Relaxed surfaces of Ti2InN (P63/mmc)

Miller indices refer to the conventional cell with roughly a = 3.1 Å, c = 14.0 Å. A slab's termination, or an adsorbate's site, needn't be the most stable one. Unless it was free, the lattice is the bulk crystal's, which may come from another functional.

A (10-10) slab (6 In, 6 N and 12 Ti atoms), relaxed in RPBE with the first 8 atoms held:
24
Lattice="3.1163 0 0 0 14.1655 0 0 0 23.696" pbc="T T F"
Ti 1.558 1.113 10.948
Ti 1.558 5.97 10.948
In 1.558 10.624 10.948
N 0 0 11.848
N 0 7.083 11.848
In 1.558 3.541 12.748
Ti 1.558 8.196 12.748
Ti 1.558 13.053 12.748
In 1.558 3.541 7.231
Ti 0 1.142 8.451
Ti 0 5.94 8.451
N 1.558 7.124 9.086
N 1.558 14.124 9.086
In 0 3.541 10.066
Ti 0 8.127 10.067
Ti 0 13.121 10.067
Ti 0 1.044 13.629
Ti 0 6.038 13.629
In 0 10.624 13.63
N 1.558 0.041 14.61
N 1.558 7.041 14.61
Ti 0 8.225 15.245
Ti 0 13.023 15.245
In 1.558 10.624 16.465

A (10-10) slab with CO added as an adsorbate (1 C, 12 In, 12 N, 1 O and 24 Ti atoms), relaxed in RPBE with the first 32 atoms held:
50
Lattice="6.2326 0 0 0 14.1655 0 0 0 23.696" pbc="T T F"
In 1.558 3.541 5.981
In 4.674 3.541 5.981
Ti 0 1.142 7.201
Ti 3.116 1.142 7.201
Ti 0 5.94 7.201
Ti 3.116 5.94 7.201
N 1.558 7.124 7.836
N 4.674 7.124 7.836
N 1.558 14.124 7.836
N 4.674 14.124 7.836
In 0 3.541 8.816
In 3.116 3.541 8.816
Ti 0 8.127 8.817
Ti 3.116 8.127 8.817
Ti 0 13.121 8.817
Ti 3.116 13.121 8.817
Ti 1.558 1.113 9.698
Ti 4.674 1.113 9.698
Ti 1.558 5.97 9.698
Ti 4.674 5.97 9.698
In 1.558 10.624 9.698
In 4.674 10.624 9.698
N 0 0 10.598
N 3.116 0 10.598
N 0 7.083 10.598
N 3.116 7.083 10.598
In 1.558 3.541 11.498
In 4.674 3.541 11.498
Ti 1.558 8.196 11.498
Ti 4.674 8.196 11.498
Ti 1.558 13.053 11.498
Ti 4.674 13.053 11.498
Ti 3.115 1.066 12.364
Ti 6.229 1.067 12.365
Ti 0.019 6.032 12.37
Ti 3.1 6.045 12.372
In 3.123 10.599 12.416
In 6.221 10.588 12.405
N 4.676 6.988 13.241
N 1.552 0.077 13.343
N 4.671 0.071 13.341
N 1.557 7.059 13.351
Ti 0.004 13.062 13.979
Ti 3.096 13.073 13.983
Ti 3.209 8.182 14.173
Ti 6.131 8.152 14.168
In 1.54 10.684 15.204
In 4.628 10.821 15.234
C 4.534 8.013 15.681
O 5.593 7.595 16.184

A (10-10) slab with CO added as an adsorbate (1 C, 12 In, 12 N, 1 O and 24 Ti atoms), relaxed in RPBE with the first 32 atoms held:
50
Lattice="6.2326 0 0 0 14.1655 0 0 0 23.696" pbc="T T F"
In 1.558 3.541 5.981
In 4.674 3.541 5.981
Ti 0 1.142 7.201
Ti 3.116 1.142 7.201
Ti 0 5.94 7.201
Ti 3.116 5.94 7.201
N 1.558 7.124 7.836
N 4.674 7.124 7.836
N 1.558 14.124 7.836
N 4.674 14.124 7.836
In 0 3.541 8.816
In 3.116 3.541 8.816
Ti 0 8.127 8.817
Ti 3.116 8.127 8.817
Ti 0 13.121 8.817
Ti 3.116 13.121 8.817
Ti 1.558 1.113 9.698
Ti 4.674 1.113 9.698
Ti 1.558 5.97 9.698
Ti 4.674 5.97 9.698
In 1.558 10.624 9.698
In 4.674 10.624 9.698
N 0 0 10.598
N 3.116 0 10.598
N 0 7.083 10.598
N 3.116 7.083 10.598
In 1.558 3.541 11.498
In 4.674 3.541 11.498
Ti 1.558 8.196 11.498
Ti 4.674 8.196 11.498
Ti 1.558 13.053 11.498
Ti 4.674 13.053 11.498
Ti 0 1.053 12.374
Ti 3.116 1.053 12.374
Ti 0 6.05 12.384
Ti 3.117 6.037 12.375
In 0.001 10.606 12.395
In 3.117 10.612 12.384
N 1.568 7.046 13.348
N 4.665 7.046 13.35
N 1.559 0.057 13.353
N 4.674 0.057 13.353
Ti 3.115 8.196 14.023
Ti 0 13.046 13.989
Ti 3.117 13.04 13.987
Ti 0.002 8.205 14.094
In 1.562 10.689 15.198
In 4.673 10.687 15.199
C 0.015 7.978 16.19
O 0.021 7.752 17.336
